Relaxed surfaces of Fe5Co (Cmmm)

Miller indices refer to the conventional cell with roughly a = 4.0 Å, b = 12.1 Å, c = 2.8 Å. A slab's termination, or an adsorbate's site, needn't be the most stable one. Unless it was free, the lattice is the bulk crystal's, which may come from another functional.

A (001) slab (4 Co and 20 Fe atoms, net moment 63.6 μB), relaxed in r2SCAN with the first 12 atoms held:
24
Lattice="4.0272 0 0 2.0136 6.0456 0 0 0 24.0995" pbc="T T F"
Fe 0 0 9.916
Fe 2.014 1.986 9.916
Fe 4.027 4.06 9.916
Co 2.014 0 11.338
Fe 4.027 2.03 11.338
Fe 2.014 4.015 11.338
Fe 0 0 12.761
Fe 2.014 1.986 12.761
Fe 4.027 4.06 12.761
Co 2.014 0 14.184
Fe 4.027 2.03 14.184
Fe 2.014 4.015 14.184
Fe 0 0 7.133
Fe 2.014 2.019 7.106
Fe 4.027 4.027 7.106
Co 2.014 0 8.442
Fe 4.027 2.018 8.454
Fe 2.014 4.028 8.454
Fe 0 0 15.64
Fe 2.014 1.982 15.639
Fe 4.027 4.063 15.639
Co 2.014 0 16.925
Fe 4.027 2.048 17.05
Fe 2.014 3.998 17.05

A (021) slab (4 Co and 20 Fe atoms, net moment 63 μB), relaxed in r2SCAN with the first 10 atoms held:
24
Lattice="4.0272 0 0 2.0136 6.6818 0 0 0 24.0154" pbc="T T F"
Fe 2.014 4.258 10.067
Fe 2.014 1.815 10.49
Fe 4.027 6.055 10.913
Co 4.027 3.652 11.355
Fe 4.027 1.249 11.796
Fe 2.014 5.489 12.219
Fe 2.014 3.046 12.642
Fe 2.014 0.603 13.065
Fe 4.027 4.843 13.488
Co 4.027 2.44 13.929
Fe 4.027 1.424 7.149
Fe 2.014 5.582 7.571
Fe 2.014 3.06 7.931
Fe 2.014 0.597 8.304
Co 4.027 4.864 8.749
Fe 4.027 2.478 9.235
Fe 4.027 0.023 9.638
Fe 4.027 0.035 14.371
Fe 2.014 4.27 14.796
Fe 2.014 1.865 15.288
Fe 4.027 6.079 15.684
Fe 4.027 3.581 16.065
Co 4.027 1.114 16.381
Fe 2.014 5.375 16.865

A (151) slab (14 Co and 70 Fe atoms, net moment 217.3 μB), relaxed in r2SCAN:
84
Lattice="4.9311 0 0 -1.6516 16.7695 0 0 0 25.8694" pbc="T T F"
Fe 3.176 16.655 7.183
Co 0.739 16.765 7.222
Fe 0.76 2.248 7.64
Fe 3.252 2.181 7.667
Fe -0.184 10.61 7.697
Fe 2.276 10.66 7.681
Fe 0.767 12.874 8.126
Fe 1.601 4.55 8.232
Fe 4.083 4.478 8.155
Fe 3.222 12.925 8.213
Fe -0.015 6.763 8.713
Fe 1.65 15.123 8.732
Co 2.441 6.746 8.795
Co -0.808 15.109 8.758
Fe 3.316 8.985 9.233
Fe 1.625 0.618 9.302
Fe 4.099 0.63 9.334
Fe 0.851 9.016 9.267
Fe -0.016 2.922 9.883
Fe 2.449 2.901 9.853
Fe -0.856 11.276 9.85
Fe 1.61 11.298 9.876
Co 0.8 5.165 10.414
Fe 3.276 5.164 10.404
Fe 0.004 13.53 10.411
Co 2.46 13.534 10.417
Fe 1.641 7.4 10.946
Fe 4.113 7.434 10.968
Fe 0.812 15.804 10.997
Fe 3.28 15.773 10.97
Fe 0.81 1.289 11.543
Fe 2.465 9.657 11.518
Fe 3.275 1.321 11.565
Fe -0.001 9.694 11.553
Fe 1.634 3.56 12.104
Co 4.099 3.564 12.101
Co 0.819 11.932 12.1
Fe 3.284 11.927 12.101
Fe -0.007 5.798 12.645
Fe 1.642 14.174 12.64
Fe 2.46 5.827 12.665
Fe -0.822 14.201 12.663
Fe 0.827 8.055 13.205
Fe 3.293 8.085 13.225
Fe -0.007 16.478 13.23
Fe 2.457 16.451 13.206
Fe 0.002 1.956 13.768
Co 2.468 1.95 13.77
Co -0.812 10.319 13.768
Fe 1.653 10.322 13.765
Fe 3.288 4.188 14.316
Fe 0.012 12.561 14.304
Fe 2.476 12.593 14.326
Fe 0.822 4.225 14.352
Fe 4.105 6.448 14.902
Fe 1.645 6.482 14.924
Fe 0.823 14.847 14.872
Fe 3.286 14.879 14.899
Co 0.827 0.348 15.453
Fe 3.283 0.352 15.458
Fe 0.011 8.718 15.465
Co 2.487 8.717 15.456
Fe 1.677 2.585 15.993
Fe 4.143 2.606 16.019
Fe 0.838 10.981 16.017
Fe 3.302 10.96 15.987
Fe -0.812 13.252 16.536
Fe -0.029 4.897 16.637
Fe 2.435 4.866 16.603
Fe 1.662 13.264 16.567
Co 0.846 7.136 17.074
Fe -0.015 15.528 17.137
Co 2.443 15.543 17.112
Fe 3.301 7.119 17.156
Fe 1.685 9.332 17.637
Fe 0.064 0.957 17.656
Fe 2.519 1.008 17.743
Fe -0.796 9.404 17.714
Fe 1.01 3.222 18.188
Fe 3.471 3.272 18.173
Fe 2.527 11.634 18.23
Fe 0.035 11.701 18.203
Co 0.896 13.887 18.647
Fe 3.39 13.997 18.686

A (111) slab (5 Co and 25 Fe atoms, net moment 78.1 μB), relaxed in r2SCAN with the first 10 atoms held:
30
Lattice="4.9311 0 0 -1.6445 6.1562 0 0 0 24.7931" pbc="T T F"
Co 0.826 4.84 10.877
Fe 3.291 4.84 10.877
Fe 2.47 2.627 11.634
Fe 0.005 2.671 11.643
Fe 1.649 0.415 12.392
Fe 4.115 0.459 12.401
Co -0.816 4.402 13.159
Fe 1.649 4.402 13.159
Fe 0.828 2.188 13.917
Fe 3.294 2.232 13.925
Fe 0.948 3.5 7.138
Fe 3.414 3.63 7.161
Fe 0.023 1.279 7.832
Fe 2.477 1.366 7.783
Fe -0.008 5.297 8.572
Co 2.452 5.301 8.593
Fe -0.804 3.073 9.338
Fe 1.66 3.109 9.363
Fe 0.82 0.893 10.106
Fe 3.28 0.864 10.096
Fe 2.482 0.013 14.697
Fe -1.629 6.138 14.692
Fe -0.007 3.962 15.438
Co 2.467 3.962 15.437
Fe 4.165 1.725 16.228
Fe 1.699 1.773 16.227
Fe 1.639 5.673 16.962
Fe -0.845 5.753 17.02
Co 0.757 3.542 17.565
Fe 3.196 3.494 17.637

A (150) slab (10 Co and 50 Fe atoms, net moment 159 μB), relaxed in r2SCAN:
60
Lattice="2.8456 0 0 0 23.4872 0 0 0 24.5059" pbc="T T F"
Co 1.423 1.615 7.21
Fe 0 6.073 7.487
Fe 0 17.9 7.53
Fe 1.423 10.575 7.767
Fe 1.423 22.402 7.818
Fe 0 3.363 8.082
Fe 0 15.177 8.174
Fe 1.423 7.911 8.325
Fe 1.423 19.724 8.389
Fe 0 12.424 8.657
Fe 0 0.657 8.816
Co 1.423 5.119 9.125
Co 1.423 16.917 9.15
Fe 0 9.628 9.448
Fe 0 21.393 9.549
Fe 1.423 14.142 9.792
Fe 1.423 2.388 9.883
Fe 0 6.891 10.13
Fe 0 18.667 10.196
Fe 1.423 11.409 10.436
Fe 1.423 23.124 10.584
Fe 0 4.129 10.874
Fe 0 15.883 10.873
Co 1.423 8.62 11.161
Co 1.423 20.376 11.255
Fe 0 13.106 11.543
Fe 0 1.352 11.637
Fe 1.423 5.862 11.875
Fe 1.423 17.618 11.914
Fe 0 10.364 12.182
Fe 0 22.095 12.324
Fe 1.423 3.11 12.631
Fe 1.423 14.841 12.592
Fe 0 7.62 12.869
Fe 0 19.353 12.963
Co 1.423 0.352 13.345
Co 1.423 12.083 13.251
Fe 0 4.842 13.632
Fe 0 16.576 13.632
Fe 1.423 9.335 13.922
Fe 1.423 21.05 14.07
Fe 0 13.792 14.31
Fe 0 2.081 14.376
Fe 1.423 6.584 14.623
Fe 1.423 18.317 14.714
Fe 0 11.066 14.957
Fe 0 22.831 15.058
Co 1.423 3.853 15.381
Co 1.423 15.542 15.356
Fe 0 8.315 15.69
Fe 0 20.035 15.849
Fe 1.423 12.735 16.117
Fe 1.423 1.061 16.181
Fe 0 17.281 16.332
Fe 0 5.609 16.424
Fe 1.423 10.057 16.688
Fe 1.423 21.884 16.739
Fe 0 2.899 17.019
Fe 0 14.558 16.976
Co 1.423 7.357 17.295

A (101) slab (9 Co and 45 Fe atoms, net moment 142.3 μB), relaxed in r2SCAN:
54
Lattice="4.9311 0 0 0 12.0912 0 0 0 23.4359" pbc="T T F"
Fe 4.815 0 7.132
Fe 2.282 3.998 7.09
Fe 4.744 4.137 7.115
Fe 4.744 7.955 7.115
Fe 2.282 8.093 7.09
Co 2.373 0 7.209
Fe 0.857 2.063 8.147
Fe 0.857 10.028 8.147
Fe 3.324 2.001 8.179
Co 0.793 6.046 8.217
Fe 3.241 6.046 8.18
Fe 3.324 10.09 8.179
Fe 1.642 0 9.39
Co 4.111 0 9.387
Fe 1.625 4.048 9.388
Fe 4.092 4.026 9.381
Fe 1.625 8.043 9.388
Fe 4.092 8.066 9.381
Fe 4.929 1.989 10.548
Fe 4.929 10.103 10.548
Fe 2.463 2.029 10.553
Co 2.451 6.046 10.55
Fe 4.914 6.046 10.557
Fe 2.463 10.062 10.553
Co 0.819 0 11.718
Fe 3.284 0 11.718
Fe 0.819 4.01 11.718
Fe 3.284 4.053 11.718
Fe 3.284 8.039 11.718
Fe 0.819 8.081 11.718
Fe 1.639 1.989 12.887
Fe 4.106 2.029 12.883
Fe 1.654 6.046 12.879
Co 4.118 6.046 12.886
Fe 1.639 10.103 12.887
Fe 4.106 10.062 12.883
Co 2.457 0 14.049
Fe 4.927 0 14.046
Fe 0.012 4.048 14.048
Fe 0.012 8.043 14.048
Fe 2.476 4.026 14.055
Fe 2.476 8.066 14.055
Co 0.844 6.046 15.219
Fe 3.245 2.001 15.257
Fe 0.78 2.063 15.289
Fe 3.327 6.046 15.256
Fe 0.78 10.028 15.289
Fe 3.245 10.09 15.257
Co 4.195 0 16.227
Fe 1.753 0 16.304
Fe 4.286 3.998 16.346
Fe 1.825 4.137 16.321
Fe 1.825 7.955 16.321
Fe 4.286 8.093 16.346

A (041) slab (10 Co and 50 Fe atoms, net moment 157.6 μB), relaxed in r2SCAN:
60
Lattice="4.0272 0 0 0 16.6058 0 0 0 24.4997" pbc="T T F"
Fe 0 16.565 7.254
Fe 0 2.516 7.448
Fe 2.014 10.84 7.52
Fe 0 4.995 7.815
Fe 2.014 13.362 7.792
Co 2.014 15.679 8.223
Co 0 7.351 8.252
Fe 2.014 1.44 8.401
Fe 0 9.756 8.466
Fe 2.014 3.871 8.718
Fe 0 12.174 8.679
Fe 0 14.626 9.036
Fe 2.014 6.298 9.088
Fe 2.014 8.775 9.381
Fe 0 0.512 9.525
Fe 0 2.966 9.849
Fe 2.014 11.26 9.835
Co 0 5.369 10.178
Co 2.014 13.682 10.154
Fe 0 7.795 10.506
Fe 2.014 16.107 10.542
Fe 0 10.249 10.848
Fe 2.014 1.96 10.883
Fe 2.014 4.403 11.225
Fe 0 12.703 11.188
Fe 2.014 6.851 11.561
Fe 0 15.152 11.554
Fe 0 1.011 11.935
Fe 2.014 9.303 11.908
Co 2.014 11.727 12.238
Co 0 3.429 12.262
Fe 0 5.853 12.592
Fe 2.014 14.145 12.565
Fe 2.014 0.004 12.946
Fe 0 8.305 12.939
Fe 2.014 2.454 13.312
Fe 0 10.753 13.274
Fe 0 13.197 13.617
Fe 2.014 4.907 13.652
Fe 2.014 7.361 13.993
Fe 0 15.655 13.958
Co 0 1.475 14.346
Co 2.014 9.787 14.322
Fe 0 3.896 14.665
Fe 2.014 12.19 14.65
Fe 2.014 14.645 14.975
Fe 0 6.382 15.119
Fe 0 8.859 15.412
Fe 2.014 0.531 15.463
Fe 2.014 2.983 15.821
Fe 0 11.285 15.782
Fe 2.014 5.4 16.034
Fe 0 13.716 16.099
Co 2.014 7.805 16.248
Co 0 16.083 16.276
Fe 0 1.794 16.707
Fe 2.014 10.162 16.684
Fe 0 4.317 16.979
Fe 2.014 12.64 17.052
Fe 2.014 15.197 17.246
